Relaxed crystal structures

CaHgPb2 (P4/mmm), relaxed in r2SCAN:
{"group": "P4/mmm", "cell": {"a": 4.867, "c": 4.679}, "sites": [["Ca", "1a", 0, 0, 0], ["Hg", "1c", 0.5, 0.5, 0], ["Pb", "2e", 0, 0.5, 0.5]]}

CaTl2Pb (P3121), relaxed in r2SCAN:
{"group": "P3_121", "cell": {"a": 6.869, "c": 8.417}, "sites": [["Ca", "3a", 0.3327, 0, "1/3"], ["Pb", "3a", 0.8329, 0, "1/3"], ["Tl", "6c", 0.3312, 0.4997, 0.333]]}

CaTl2Pb (P4mm), relaxed in r2SCAN:
{"group": "P4mm", "cell": {"a": 4.898, "c": 14.321}, "sites": [["Ca", "1a", 0, 0, 0], ["Pb", "1b", 0.5, 0.5, -0.0025], ["Pb", "2c", 0.5, 0, 0.1677], ["Ca", "1a", 0, 0, 0.3342], ["Tl", "1b", 0.5, 0.5, 0.3386], ["Tl", "2c", 0.5, 0, 0.5007], ["Ca", "1a", 0, 0, 0.6653], ["Tl", "1b", 0.5, 0.5, 0.6633], ["Tl", "2c", 0.5, 0, 0.8304]]}

Ca2Tl5Bi (I4/mmm), relaxed in r2SCAN:
{"group": "I4/mmm", "cell": {"a": 6.747, "c": 10.157}, "sites": [["Bi", "2a", 0, 0, 0], ["Tl", "2b", 0, 0, 0.5], ["Ca", "4c", 0, 0.5, 0], ["Tl", "8f", 0.25, 0.25, 0.25]]}
